Relaxed point defects in KNa3Al4Se6 (C2/m)

Each is one defect in a periodic cell, named by the atoms that it adds and removes. Nearby atoms may have rearranged, and its site needn't be the most stable one. Unless it was free, the lattice is the bulk crystal's, which may come from another functional.

One interstitial Al atom (Al17K4Na12Se24, charge -4, atomic moments summing to 0.3 μB), loosely relaxed in r2SCAN+rVV10:
57
Lattice="5.7443 -5.9565 -8.4493 5.7443 5.9565 -8.4493 8.0192 -5.9565 8.4568" pbc="T T T"
Na 10.013 -1.992 -12.518
Se 7.885 1.999 -11.04
Se 11.37 -3.934 -10.789
Se 11.616 0.006 -10.763
Se 7.916 -2.333 -10.613
Se 14.741 -2.122 -10.641
Al 16.01 -3.954 -9.687
Al 12.435 -2.047 -9.706
Al 9.301 -4.399 -9.524
K 9.145 0.083 -8.495
K 5.915 -5.988 -8.334
Al 9.319 -6.353 -7.877
Al 8.389 3.271 -7.435
Al 5.75 -1.972 -7.151
Al 12.459 -1.891 -7.153
Al 6.022 2.082 -7.176
Al 16.002 -3.956 -7.146
Al 9.455 -3.581 -7.128
Se 16.983 -5.979 -6.178
Se 13.763 -3.761 -6.216
Se 7.07 -3.743 -6.209
Se 6.745 -0.018 -6.131
Se 10.296 2.279 -6.014
Se 10.425 -5.503 -5.857
Se 10.476 -1.707 -5.807
Se 6.567 3.851 -5.601
Na 8.033 -5.953 -4.364
Na 4.619 -4.194 -4.344
Na 8.146 -1.902 -4.256
Na 14.861 -1.9 -4.302
Na 4.549 0.051 -4.315
Na 11.348 -7.7 -4.193
Na 14.833 -6.033 -4.205
Na 11.558 0.256 -4.154
Na 7.985 1.847 -4.166
Na 11.563 -3.815 -4.049
Se 5.826 -2.161 -2.749
Se 2.426 -0.222 -2.501
Se 12.72 -5.963 -2.286
Se 12.479 -9.771 -2.23
Se 9.092 -3.862 -2.208
Se 9.315 0.001 -2.247
Se 12.575 -2.013 -2.143
Al 13.748 -7.924 -1.252
Al 6.734 -3.864 -1.323
Al 3.786 -2.145 -1.343
Al 13.883 -3.957 -1.249
Al 10.309 -2.002 -1.224
K 10.364 -5.988 0.01
K 6.851 -0.069 -0.037
Al 6.646 -3.815 1.26
Al 10.238 -2.065 1.322
Se 7.848 -5.815 2.14
Se 11.459 -3.899 2.239
Se 11.536 -8.117 2.314
Se 8.019 -2.089 2.366
Na 9.201 -4.141 4.226

One interstitial Se atom (Al16K4Na12Se25, charge +2), relaxed in r2SCAN+rVV10:
57
Lattice="5.7443 -5.9565 -8.4493 5.7443 5.9565 -8.4493 8.0192 -5.9565 8.4568" pbc="T T T"
Se 12.658 -1.999 -13.784
Na 10.114 -1.814 -12.532
Se 7.986 2.091 -11.72
Se 11.369 -3.876 -10.785
Se 7.962 -2.158 -10.764
Se 11.617 0.014 -10.726
Al 12.621 -2.014 -9.773
Al 9.199 -4.001 -9.744
Al 16.132 -3.941 -9.664
Se 7.563 2.72 -8.461
K 9.258 -0.137 -8.419
K 5.776 5.876 -8.369
Al 9.152 -3.975 -7.198
Al 12.566 -2.038 -7.223
Al 16.082 -3.954 -7.12
Al 5.757 -1.963 -7.141
Al 5.997 2.144 -6.531
Se 10.14 -6.086 -6.338
Se 17.092 -5.978 -6.161
Se 13.811 -3.857 -6.215
Se 6.991 -3.825 -6.144
Se 10.403 -2.213 -6.108
Se 6.837 -0.01 -6.028
Se 10.379 2.052 -6.032
Na 14.847 -1.678 -4.537
Na 14.81 -6.171 -4.37
Na 4.84 -4.151 -4.36
Na 11.517 -7.862 -4.161
Na 11.487 -4.107 -4.242
Na 8.108 -1.889 -4.18
Na 4.579 -0.011 -4.206
Na 11.501 -0.017 -4.205
Na 8.179 -5.77 -4.048
Na 8.092 1.725 -3.917
Se 12.596 -2.08 -2.356
Se 12.587 -9.766 -2.258
Se 2.333 -0.023 -2.322
Se 9.144 -8.067 -2.244
Se 9.067 -3.809 -2.245
Se 9.424 -0.021 -2.221
Se 12.842 -5.869 -2.129
Se 5.526 -2.105 -2.146
Al 14.066 -3.863 -1.921
Al 3.194 -2.187 -1.925
Al 10.378 -2.025 -1.266
Al 13.833 -7.964 -1.225
Al 6.83 -3.989 -1.243
K 10.297 -5.976 0.019
K 6.933 0.014 -0.031
Al 6.83 -3.932 1.28
Al 10.376 -1.967 1.255
Al 3.186 -2.131 1.92
Se 7.792 -5.944 2.206
Se 11.681 -3.858 2.152
Se 11.593 -8.04 2.319
Se 8.144 -2.157 2.267
Na 9.109 -4.089 4.201

One interstitial Se atom (Al16K4Na12Se25, charge +4), relaxed in r2SCAN+rVV10:
57
Lattice="5.7443 -5.9565 -8.4493 5.7443 5.9565 -8.4493 8.0192 -5.9565 8.4568" pbc="T T T"
Na 10.237 -1.781 -12.656
Se 11.5 -3.878 -10.859
Se 11.567 0.002 -10.688
Se 7.963 -2.139 -10.559
Se 7.965 2.112 -10.604
Al 9.288 -3.997 -10.295
Al 12.695 -1.961 -9.789
Al 16.078 -3.952 -9.727
K 19.39 -5.964 -8.379
K 9.172 0.007 -8.44
Al 16.039 -3.951 -7.151
Al 12.688 -2.031 -7.241
Al 5.623 -1.949 -7.106
Al 5.644 1.965 -7.104
Al 9.051 -3.962 -6.567
Se 10.381 -2.115 -6.291
Se 10.38 2.134 -6.3
Se 17.007 -5.961 -6.156
Se 13.787 -3.895 -6.185
Se 6.765 0.001 -6.2
Se 6.824 -3.876 -6.074
Se 10.309 -5.944 -5.971
Se 6.829 3.872 -6.011
Na 4.622 0.007 -4.396
Na 14.852 -5.956 -4.277
Na 14.744 -2 -4.311
Na 4.539 -4.187 -4.225
Na 8.055 -1.771 -4.224
Na 11.505 0.005 -4.161
Na 8.076 1.769 -4.217
Na 11.6 -7.942 -4.117
Na 7.955 -5.954 -4.05
Na 11.606 -3.962 -4.121
Se 2.277 -0.016 -2.477
Se 9.13 -8.084 -2.39
Se 9.13 -3.829 -2.42
Se 5.772 -2.081 -2.385
Se 12.572 -9.848 -2.27
Se 12.832 -5.952 -2.26
Se 12.568 -2.065 -2.254
Se 9.351 0.004 -2.282
Al 3.546 -1.992 -1.881
Al 6.964 -4.002 -1.334
Al 10.317 -2.006 -1.287
Al 13.657 -7.989 -1.193
Al 13.679 -3.922 -1.196
K 6.967 -0.007 -0.056
K 10.306 -5.959 0.003
Se 3.414 -0.014 0
Al 6.953 -3.92 1.213
Al 10.28 -2.003 1.288
Al 3.3 -1.972 1.888
Se 7.788 -5.958 2.274
Se 8.044 -2.064 2.287
Se 11.478 -8.086 2.437
Se 11.478 -3.833 2.396
Na 9.017 -3.961 4.138

One interstitial Se atom (Al16K4Na12Se25, charge -2), loosely relaxed in r2SCAN+rVV10:
57
Lattice="5.7443 -5.9565 -8.4493 5.7443 5.9565 -8.4493 8.0192 -5.9565 8.4568" pbc="T T T"
Na 10.225 -2.233 -12.909
Se 11.354 -0.434 -11.333
Se 11.413 -4.065 -10.773
Se 7.962 -2.184 -10.781
Se 7.979 2.065 -10.828
Al 12.473 -1.96 -9.945
Al 9.215 -4.038 -9.787
Al 16.037 -3.941 -9.844
K 9.345 0.038 -8.623
K 12.66 -5.929 -8.427
Al 16.052 -3.994 -7.282
Al 5.698 -2.009 -7.283
Al 12.613 -1.934 -7.318
Al 5.727 1.94 -7.329
Al 9.181 -3.971 -7.248
Se 6.983 3.784 -6.36
Se 17.004 -6.015 -6.277
Se 6.942 -3.856 -6.296
Se 13.85 -3.834 -6.266
Se 10.404 -2.106 -6.265
Se 6.747 -0.02 -6.317
Se 10.152 -5.987 -6.246
Se 10.348 2.136 -5.925
Na 8.04 -1.831 -4.451
Na 11.608 -4.019 -4.378
Na 4.521 -0.018 -4.354
Na 7.931 -5.983 -4.331
Na 4.635 -4.206 -4.345
Na 7.926 1.907 -4.269
Na 11.365 -7.721 -4.187
Na 15.005 -5.996 -4.221
Na 14.914 -1.993 -4.175
Na 11.425 -0.158 -4.167
Se 9.25 -3.866 -2.841
Se 5.595 -2.071 -2.708
Se 12.506 -9.785 -2.421
Se 9.035 -8.067 -2.376
Se 12.761 -5.967 -2.373
Se 9.277 0.059 -2.395
Se 12.506 -2.11 -2.297
Se 2.399 -0.079 -2.255
Al 13.746 -7.981 -1.374
Al 13.744 -3.952 -1.393
Al 3.579 -2.073 -1.415
Al 10.018 -2.061 -1.379
Al 7.503 -2.878 -1.31
Se 6.664 -4.847 -0.348
K 9.998 -5.853 -0.188
K 13.67 0.003 -0.081
Al 3.519 -2.081 1.183
Al 10.221 -2.063 1.154
Al 6.884 -4.072 1.784
Se 11.484 -3.98 2.099
Se 11.51 -8.094 2.187
Se 8.136 -2.162 2.481
Se 7.903 -6.121 2.579
Na 9.221 -4.172 4.287

One interstitial Se atom (Al16K4Na12Se25, charge -4), relaxed in r2SCAN+rVV10:
57
Lattice="5.7443 -5.9565 -8.4493 5.7443 5.9565 -8.4493 8.0192 -5.9565 8.4568" pbc="T T T"
Na 10.379 -1.706 -12.792
Se 11.286 -3.855 -11.221
Se 11.382 0.39 -11.211
Se 7.972 -2.006 -10.752
Se 7.961 2.19 -10.778
Al 9.295 -3.9 -9.839
Al 13.058 -2.969 -9.783
Al 15.512 -3.891 -9.724
Se 12.605 -1.048 -8.519
K 9.444 -0.109 -8.526
Al 9.663 -3.885 -7.309
Al 12.141 -2.991 -7.278
Al 5.761 -1.994 -7.276
Al 5.705 2.023 -7.259
Al 15.927 -3.91 -7.203
Se 7.025 -3.812 -6.387
Se 17.082 -5.903 -6.29
Se 6.726 0.029 -6.282
Se 10.421 2.114 -6.291
Se 6.951 3.848 -6.264
Se 10.16 -5.991 -6.134
Se 13.933 -3.83 -5.826
Se 10.264 -2.041 -5.822
Na 4.613 -3.802 -4.485
Na 8.1 1.8 -4.45
Na 4.471 0.013 -4.386
Na 11.567 -7.915 -4.333
Na 7.908 -5.866 -4.336
Na 7.888 -1.958 -4.272
Na 14.863 -1.686 -4.263
Na 11.563 0.091 -4.263
Na 14.991 -5.943 -4.222
Na 11.387 -4.112 -4.169
Se 9.169 -8.033 -2.812
Se 9.049 -3.851 -2.351
Se 9.321 -0.055 -2.434
Se 12.733 -5.92 -2.317
Se 12.516 -2.101 -2.318
Se 5.636 -1.932 -2.331
Se 2.388 0.069 -2.315
Se 12.443 -9.747 -2.232
Al 6.755 -4.001 -1.39
Al 10.269 -2 -1.366
Al 13.712 -7.943 -1.338
Al 13.768 -3.934 -1.341
Al 3.442 -1.904 -1.332
K 10.016 -6.083 -0.078
K 6.862 -0.047 -0.087
Al 6.98 -3.992 1.237
Al 3.448 -1.97 1.227
Al 10.27 -1.92 1.191
Se 11.512 -7.98 2.16
Se 11.509 -3.777 2.173
Se 8.077 -1.92 2.194
Se 8.096 -5.549 2.617
Na 9.098 -3.784 4.355
K 7.99 -5.903 8.373

One interstitial Se atom (Al16K4Na12Se25, charge -1, atomic moments summing to 0.4 μB), relaxed in r2SCAN+rVV10:
57
Lattice="5.7443 -5.9565 -8.4493 5.7443 5.9565 -8.4493 8.0192 -5.9565 8.4568" pbc="T T T"
Na 10.221 -2.205 -12.906
Se 11.366 -0.403 -11.321
Se 11.403 -4.049 -10.774
Se 7.945 -2.188 -10.79
Se 8.006 2.064 -10.828
Al 12.462 -1.96 -9.948
Al 9.203 -4.034 -9.789
Al 16.025 -3.942 -9.839
K 9.332 0.017 -8.62
K 12.611 -5.943 -8.43
Al 16.044 -3.994 -7.286
Al 5.69 -2.017 -7.279
Al 12.609 -1.941 -7.313
Al 5.73 1.952 -7.323
Al 9.173 -3.972 -7.245
Se 16.993 -6.038 -6.328
Se 6.948 -3.843 -6.268
Se 13.841 -3.839 -6.278
Se 10.407 -2.114 -6.255
Se 6.731 -0.017 -6.324
Se 6.971 3.793 -6.345
Se 10.15 -5.982 -6.226
Se 10.324 2.124 -5.902
Na 8.063 -1.785 -4.506
Na 7.925 -6.011 -4.353
Na 11.626 -4.029 -4.391
Na 4.512 0.014 -4.384
Na 4.647 -4.188 -4.33
Na 7.898 1.892 -4.264
Na 11.352 -7.728 -4.172
Na 15.003 -5.997 -4.232
Na 14.96 -2.001 -4.206
Na 11.398 -0.146 -4.168
Se 9.241 -3.793 -2.796
Se 5.631 -1.988 -2.666
Se 12.489 -9.799 -2.427
Se 9.017 -8.083 -2.386
Se 12.755 -5.96 -2.369
Se 12.565 -2.095 -2.306
Se 2.416 -0.088 -2.271
Se 9.263 0.001 -2.345
Al 7.435 -2.988 -1.45
Al 13.731 -7.991 -1.375
Al 13.782 -3.979 -1.384
Al 3.566 -2.066 -1.379
Al 10.246 -2.053 -1.425
Se 6.662 -4.818 -0.315
K 10.005 -5.915 -0.15
Al 10.209 -2.08 1.149
Al 3.507 -2.081 1.216
Al 6.858 -4.079 1.837
Se 11.472 -3.97 2.08
Se 11.516 -8.123 2.221
Se 8.106 -2.138 2.419
Se 7.889 -6.124 2.596
Na 9.21 -4.161 4.276
K 7.974 -5.919 8.38

One interstitial Se atom (Al16K4Na12Se25, charge -3, atomic moments summing to 0.3 μB), relaxed in r2SCAN+rVV10:
57
Lattice="5.7443 -5.9565 -8.4493 5.7443 5.9565 -8.4493 8.0192 -5.9565 8.4568" pbc="T T T"
Na 10.362 -1.672 -12.812
Se 11.294 -3.833 -11.244
Se 11.381 0.403 -11.227
Se 7.951 2.203 -10.794
Se 7.983 -2.016 -10.727
Al 9.334 -3.902 -9.831
Al 15.82 -3.898 -9.793
Al 13.001 -2.953 -9.749
Se 12.613 -0.986 -8.53
K 9.45 -0.068 -8.546
Al 9.392 -3.903 -7.255
Al 12.209 -2.946 -7.303
Al 5.731 -1.982 -7.277
Al 5.711 2.029 -7.257
Al 15.885 -3.895 -7.22
Se 6.99 -3.835 -6.375
Se 17.062 -5.875 -6.33
Se 6.727 0.014 -6.286
Se 10.426 2.117 -6.265
Se 6.972 3.843 -6.251
Se 10.153 -5.97 -6.163
Se 10.316 -2.143 -5.896
Se 13.92 -3.821 -5.812
Na 4.531 -3.789 -4.452
Na 8.088 1.789 -4.461
Na 4.465 0.014 -4.391
Na 11.543 -7.912 -4.319
Na 7.916 -5.899 -4.311
Na 7.908 -1.946 -4.284
Na 11.545 0.061 -4.289
Na 15.005 -5.945 -4.215
Na 14.853 -1.666 -4.236
Na 11.389 -4.149 -4.149
Se 9.139 -8.115 -2.717
Se 9.039 -3.84 -2.373
Se 5.639 -1.922 -2.362
Se 9.318 -0.02 -2.419
Se 12.738 -5.939 -2.313
Se 12.494 -2.11 -2.329
Se 2.406 0.085 -2.282
Se 12.475 -9.785 -2.235
Al 6.75 -3.986 -1.397
Al 10.254 -2.003 -1.365
Al 13.734 -7.936 -1.329
Al 13.764 -3.931 -1.343
Al 3.458 -1.91 -1.341
K 10.017 -6.021 -0.052
K 6.862 -0.093 -0.072
K 13.744 -0.01 -0.072
Al 6.979 -3.984 1.243
Al 3.458 -1.987 1.216
Al 10.252 -1.913 1.191
Se 11.49 -7.974 2.141
Se 11.517 -3.755 2.178
Se 8.079 -1.925 2.234
Se 8.082 -5.549 2.633
Na 9.195 -3.791 4.311

K in place of one Al atom (Al15K5Na12Se24, charge -4), relaxed in r2SCAN+rVV10:
56
Lattice="5.7443 -5.9565 -8.4493 5.7443 5.9565 -8.4493 8.0192 -5.9565 8.4568" pbc="T T T"
Na 10.479 -1.822 -12.782
Se 8.189 -2.142 -11.148
Se 11.448 -3.88 -10.697
Se 7.98 2.074 -10.719
Se 11.684 -0.08 -10.64
Al 9.101 -3.876 -9.733
Al 12.822 -2.135 -9.667
Al 16.597 -3.728 -9.64
K 9.087 -0.133 -8.485
K 12.815 -5.84 -8.425
K 5.436 -1.738 -7.378
Al 9.019 -3.951 -7.124
Al 15.626 -3.637 -7.143
Al 12.682 -2.219 -7.128
Al 5.938 2.011 -7.068
Se 10.265 -5.939 -6.283
Se 10.335 2.145 -6.257
Se 16.92 -5.813 -6.2
Se 10.343 -2.129 -6.194
Se 6.963 4.05 -6.232
Se 7.029 -3.976 -5.862
Se 6.994 0.294 -5.839
Se 13.499 -3.984 -5.711
Na 11.281 -0.139 -4.401
Na 11.52 -7.723 -4.333
Na 4.523 -4.019 -4.312
Na 8.111 -5.955 -4.175
Na 14.884 -5.984 -4.154
Na 8.026 -1.843 -4.189
Na 4.612 0 -4.238
Na 8.152 2.039 -4.097
Na 11.326 -4.126 -3.98
Na 14.616 -1.867 -4.02
Se 9.231 -7.983 -2.354
Se 5.662 -2.125 -2.276
Se 2.439 0.02 -2.284
Se 9.105 -3.796 -2.201
Se 9.485 0.107 -2.192
Se 12.838 -6.151 -2.064
Se 12.568 -2.204 -2.089
Al 13.955 -8.771 -1.63
Al 6.86 -3.993 -1.263
Al 3.422 -1.981 -1.312
Al 13.816 -4.122 -1.168
Al 10.326 -1.909 -1.211
K 13.648 -11.675 0.031
K 10.264 -6.071 0.075
Al 3.429 -1.921 1.222
Al 6.83 -3.979 1.276
Al 10.349 -1.897 1.302
Se 7.77 -6.028 2.192
Se 11.639 -3.797 2.2
Se 8.117 -2.144 2.24
Se 11.011 -7.97 2.735
Na 9.403 -4.245 3.937
Se 6.91 -4.044 5.232

K in place of one Al atom (Al15K5Na12Se24, charge -1, atomic moments summing to 0.5 μB), relaxed in r2SCAN+rVV10:
56
Lattice="5.7443 -5.9565 -8.4493 5.7443 5.9565 -8.4493 8.0192 -5.9565 8.4568" pbc="T T T"
Na 10.447 -1.834 -12.734
Se 8.084 -2.155 -10.964
Se 11.405 -3.83 -10.711
Se 11.632 0.009 -10.703
Se 7.961 2.072 -10.746
Al 9.185 -3.98 -9.691
Al 16.099 -3.943 -9.672
Al 12.61 -1.981 -9.696
K 5.746 -5.819 -8.452
K 9.148 -0.033 -8.421
K 5.661 -1.889 -7.325
Al 12.561 -2.025 -7.156
Al 9.108 -4.034 -7.085
Al 16.008 -3.857 -7.062
Al 5.901 1.997 -7.049
Se 10.325 -6 -6.242
Se 17.055 -5.918 -6.165
Se 13.7 -3.956 -6.231
Se 10.387 2.119 -6.184
Se 6.971 4.013 -6.21
Se 10.362 -2.143 -6.132
Se 7.085 -4.104 -5.905
Se 7.005 0.294 -5.857
Na 11.419 -7.831 -4.306
Na 14.91 -5.852 -4.282
Na 4.604 -4.023 -4.298
Na 11.33 -0.045 -4.316
Na 8.154 -5.998 -4.166
Na 11.442 -4.061 -4.218
Na 7.99 -1.903 -4.245
Na 4.648 -0.006 -4.248
Na 14.7 -1.962 -4.136
Na 8.088 2.089 -4.132
Se 12.462 -9.904 -2.54
Se 12.74 -5.952 -2.337
Se 9.122 -3.829 -2.265
Se 5.658 -2.138 -2.316
Se 2.457 -0.01 -2.288
Se 9.131 -8.016 -2.207
Se 12.549 -2.155 -2.181
Se 9.347 0.015 -2.231
Al 13.815 -8.063 -1.865
Al 6.897 -3.956 -1.27
Al 3.443 -2.021 -1.303
Al 13.818 -4.009 -1.183
Al 10.316 -1.99 -1.218
K 6.914 -0.107 -0.05
K 10.303 -5.936 0.101
Al 6.868 -3.953 1.302
Al 3.441 -1.971 1.253
Al 10.333 -1.983 1.333
Se 7.806 -5.981 2.298
Se 11.626 -3.812 2.295
Se 8.139 -2.17 2.394
Se 11.126 -8.004 2.612
Na 9.318 -4.25 4.096

K in place of one Al atom (Al15K5Na12Se24, charge -3, atomic moments summing to 0.3 μB), relaxed in r2SCAN+rVV10:
56
Lattice="5.7443 -5.9565 -8.4493 5.7443 5.9565 -8.4493 8.0192 -5.9565 8.4568" pbc="T T T"
Na 10.482 -1.852 -12.757
Se 8.16 -2.162 -11.14
Se 11.437 -3.859 -10.701
Se 11.674 -0.049 -10.659
Se 7.975 2.075 -10.726
Al 9.116 -3.894 -9.74
Al 16.406 -3.858 -9.679
Al 12.738 -2.072 -9.684
K 12.73 -5.936 -8.468
K 9.086 -0.117 -8.472
K 5.483 -1.652 -7.348
Al 9.024 -3.971 -7.128
Al 15.875 -3.821 -7.122
Al 12.598 -2.131 -7.134
Al 5.935 2.031 -7.053
Se 10.27 -5.945 -6.269
Se 10.352 2.148 -6.254
Se 10.35 -2.144 -6.166
Se 6.962 4.074 -6.227
Se 16.988 -5.887 -6.149
Se 13.613 -3.975 -5.962
Se 7.032 -3.962 -5.885
Se 7.025 0.346 -5.805
Na 11.28 -0.135 -4.39
Na 11.496 -7.72 -4.314
Na 4.559 -4.015 -4.308
Na 14.877 -5.961 -4.16
Na 8.123 -5.933 -4.184
Na 8.005 -1.843 -4.204
Na 4.624 0.008 -4.235
Na 11.428 -4.125 -4.064
Na 14.644 -1.922 -4.065
Na 8.162 2.104 -4.102
Se 9.215 -7.996 -2.264
Se 5.655 -2.132 -2.293
Se 2.438 0.013 -2.302
Se 9.12 -3.801 -2.239
Se 9.418 0.06 -2.203
Se 12.831 -6.117 -2.1
Se 12.572 -2.188 -2.12
Al 13.963 -8.68 -1.596
Al 6.887 -3.973 -1.268
Al 3.417 -1.986 -1.314
Al 13.814 -4.104 -1.167
Al 10.334 -1.942 -1.214
K 13.671 -11.655 0.015
K 10.28 -5.998 0.082
Al 3.427 -1.925 1.225
Al 6.844 -3.963 1.282
Al 10.346 -1.948 1.316
Se 7.781 -6.009 2.232
Se 11.633 -3.82 2.242
Se 8.124 -2.152 2.294
Se 11.031 -8.014 2.671
Na 9.319 -4.239 4.005
Se 6.755 -4.022 5.414

K in place of one Se atom (Al16K5Na12Se23, charge +1), relaxed in r2SCAN+rVV10:
56
Lattice="5.7443 -5.9565 -8.4493 5.7443 5.9565 -8.4493 8.0192 -5.9565 8.4568" pbc="T T T"
Na 10.302 -1.916 -12.674
Se 11.487 -3.818 -10.717
Se 7.989 -2.302 -10.738
Se 11.487 -0.072 -10.654
Se 7.963 1.958 -10.748
Al 9.278 -4.11 -9.717
Al 16.052 -3.891 -9.725
Al 12.713 -1.959 -9.702
K 9.073 -0.125 -8.372
K 12.696 -5.788 -8.169
Al 9.218 -4.077 -7.167
Al 16.069 -3.964 -7.154
Al 5.751 -2.011 -7.152
Al 5.739 2.047 -7.176
Al 12.793 -2.006 -7.149
Se 10.558 -2.236 -6.257
Se 17.08 -5.976 -6.241
Se 10.15 -6.062 -6.109
Se 7.02 -3.806 -6.111
Se 6.94 3.864 -6.125
Se 13.94 -3.808 -6.002
Se 6.617 0.023 -6.045
Se 10.367 1.98 -5.96
Na 4.014 0.177 -4.744
Na 8.516 -1.759 -4.628
Na 11.478 -7.891 -4.182
Na 14.971 -6.059 -4.191
Na 4.528 -4.244 -4.222
Na 11.481 -4.178 -4.223
Na 11.564 -0.049 -4.156
Na 8.033 2.01 -4.215
Na 7.959 -5.892 -4.149
Na 14.916 -1.919 -4.046
K 6.225 -0.949 -2.907
Se 9.147 -7.977 -2.33
Se 12.779 -6.031 -2.267
Se 8.583 -3.532 -2.347
Se 12.391 -2.224 -2.253
Se 9.275 0.1 -2.329
Se 12.549 -9.853 -2.239
Se 2.889 -0.312 -2.243
Al 13.797 -8.01 -1.256
Al 13.767 -4.03 -1.272
Al 10.125 -1.951 -1.305
Al 6.349 -3.877 -1.177
Al 3.781 -2.473 -1.169
K 10.205 -5.78 -0.12
K 0.147 -0.065 -0.069
Al 10.179 -1.915 1.233
Al 6.787 -4.005 1.357
Al 3.441 -2.154 1.36
Se 11.482 -3.721 2.151
Se 7.952 -5.951 2.335
Se 11.589 -8.143 2.353
Se 8.029 -2.126 2.358
Na 9.091 -4.067 4.251

K in place of one Se atom (Al16K5Na12Se23, charge +3), relaxed in r2SCAN+rVV10:
56
Lattice="5.7443 -5.9565 -8.4493 5.7443 5.9565 -8.4493 8.0192 -5.9565 8.4568" pbc="T T T"
Na 10.26 -1.987 -12.711
Se 11.394 -3.947 -10.766
Se 7.966 -2.183 -10.76
Se 7.976 2.069 -10.815
Se 11.592 -0.08 -10.687
Al 9.194 -3.975 -9.689
Al 16.068 -3.932 -9.727
Al 12.683 -2.125 -9.747
K 9.081 -0.068 -8.427
K 12.814 -5.656 -8.167
Al 12.732 -2.025 -7.184
Al 5.746 2.018 -7.173
Al 9.195 -4.007 -7.143
Al 16.075 -3.951 -7.125
Al 5.76 -2.008 -7.131
Se 10.227 -6.002 -6.172
Se 17.001 -6.01 -6.201
Se 10.532 -2.18 -6.234
Se 10.347 2.028 -6.139
Se 6.903 3.887 -6.114
Se 7.03 -3.782 -6.042
Se 13.942 -3.744 -5.987
Se 6.645 0.017 -6.039
Na 8.472 -1.693 -4.61
Na 4.166 0.222 -4.634
Na 4.606 -4.396 -4.379
Na 11.455 -7.869 -4.19
Na 8.045 -5.975 -4.231
Na 14.887 -6.025 -4.224
Na 11.526 -4.105 -4.213
Na 14.889 -1.823 -4.162
Na 11.551 -0.037 -4.201
Na 8.01 1.939 -4.227
K 6.088 -1.298 -2.552
Se 8.907 -3.704 -2.454
Se 12.533 -9.826 -2.301
Se 9.115 -8.052 -2.344
Se 12.77 -5.999 -2.282
Se 2.582 -0.091 -2.308
Se 9.264 0.028 -2.314
Se 12.508 -2.137 -2.241
Al 13.773 -7.993 -1.261
Al 13.74 -4.022 -1.282
Al 10.261 -1.966 -1.304
Al 7.15 -4.441 -1.075
Al 2.848 -2.066 -1.034
K 10.46 -6.114 0.024
K 13.701 -11.798 0.06
Al 10.199 -1.972 1.222
Al 6.825 -3.932 1.401
Al 3.412 -2.026 1.451
Se 11.476 -3.791 2.135
Se 7.939 -5.934 2.215
Se 8.022 -2.083 2.318
Se 11.633 -8.175 2.453
Na 9.092 -4.026 4.225

K in place of one Se atom (Al16K5Na12Se23, charge -1, atomic moments summing to 0.6 μB), loosely relaxed in r2SCAN+rVV10:
56
Lattice="5.7443 -5.9565 -8.4493 5.7443 5.9565 -8.4493 8.0192 -5.9565 8.4568" pbc="T T T"
Na 10.372 -1.893 -12.693
Se 7.87 1.984 -10.815
Se 11.458 -3.842 -10.722
Se 8 -2.095 -10.681
Se 11.582 -0.088 -10.739
Al 9.186 -4.044 -9.767
Al 16.069 -3.887 -9.713
Al 12.695 -1.965 -9.731
K 9.184 0.072 -8.404
K 12.658 -5.935 -8.146
Al 9.227 -4.052 -7.213
Al 16.057 -3.963 -7.153
Al 5.748 -1.993 -7.156
Al 12.805 -1.989 -7.162
Al 5.773 2.027 -7.205
Se 10.553 -2.189 -6.289
Se 17.088 -5.965 -6.234
Se 7.053 3.827 -6.24
Se 10.14 -6.021 -6.098
Se 7.013 -3.804 -6.138
Se 13.911 -3.846 -6.041
Se 6.637 0.014 -6.035
Se 10.449 2.026 -5.899
Na 8.509 -1.796 -4.644
Na 4.035 0.154 -4.639
Na 11.497 -7.865 -4.18
Na 14.937 -6.025 -4.17
Na 7.976 -5.91 -4.196
Na 11.425 -4.131 -4.216
Na 8.056 2.024 -4.247
Na 4.506 -4.159 -4.146
Na 11.593 -0.044 -4.126
Na 14.912 -1.909 -4.042
K 6.315 -0.96 -2.854
Se 8.633 -3.561 -2.375
Se 9.153 -8.001 -2.325
Se 12.67 -6.023 -2.255
Se 2.581 -0.071 -2.296
Se 9.306 0.101 -2.317
Se 12.568 -9.83 -2.206
Se 12.368 -2.215 -2.223
Al 13.789 -7.949 -1.252
Al 13.753 -4.053 -1.299
Al 4.028 -2.574 -1.302
Al 10.104 -1.978 -1.289
Al 6.34 -3.845 -1.097
K 10.106 -5.728 -0.11
K 0.132 -0.074 -0.064
Al 3.618 -2.173 1.186
Al 10.195 -1.937 1.269
Al 6.855 -4.062 1.369
Se 11.538 -3.731 2.18
Se 11.568 -8.116 2.314
Se 8.002 -6.019 2.439
Se 8.105 -2.188 2.461
Na 9.167 -4.089 4.394

K in place of one Se atom (Al16K5Na12Se23, charge -3), loosely relaxed in r2SCAN+rVV10:
56
Lattice="5.7443 -5.9565 -8.4493 5.7443 5.9565 -8.4493 8.0192 -5.9565 8.4568" pbc="T T T"
Na 10.37 -1.868 -12.65
Se 11.399 -3.919 -10.832
Se 7.788 1.947 -10.799
Se 11.603 -0.073 -10.722
Se 8.043 -2.06 -10.578
Al 9.113 -4.243 -9.81
Al 12.617 -2.024 -9.794
Al 16.075 -3.849 -9.686
K 9.227 0.204 -8.448
K 5.768 5.862 -8.438
K 12.56 -5.868 -8.215
Al 9.224 -4.184 -7.256
Al 12.81 -2.043 -7.228
Al 5.733 2.015 -7.197
Al 16.046 -3.977 -7.132
Al 5.744 -2.017 -7.149
Se 10.553 -2.265 -6.412
Se 7.089 3.783 -6.281
Se 17.07 -5.978 -6.185
Se 7.01 -3.836 -6.137
Se 6.645 -0.006 -6.064
Se 10.121 -6.064 -6.012
Se 13.888 -3.887 -6.047
Se 10.5 1.962 -5.888
Na 8.601 -1.851 -4.727
Na 4.013 0.007 -4.323
Na 8.082 2.031 -4.278
Na 11.469 -7.9 -4.183
Na 7.924 -5.923 -4.193
Na 11.396 -4.144 -4.195
Na 14.926 -6.044 -4.094
Na 11.722 -0.006 -4.057
Na 4.465 -4.006 -3.951
Na 14.924 -1.987 -4.035
K 6.663 -0.969 -2.986
Se 8.718 -3.573 -2.397
Se 1.987 0.162 -2.434
Se 9.116 -8.013 -2.317
Se 9.424 0.113 -2.306
Se 12.546 -9.789 -2.179
Se 12.587 -6.072 -2.225
Se 12.382 -2.224 -2.225
Al 4.364 -2.069 -1.402
Al 13.726 -4.1 -1.309
Al 10.145 -2.004 -1.273
Al 13.816 -7.947 -1.234
Al 6.381 -3.648 -1.044
K 10.075 -5.71 -0.098
Al 3.759 -2.21 1.049
Al 10.206 -1.981 1.299
Al 6.9 -4.124 1.355
Se 11.543 -8.098 2.289
Se 11.521 -3.788 2.29
Se 8.012 -6.108 2.434
Se 8.078 -2.146 2.432
Na 9.146 -3.892 4.298
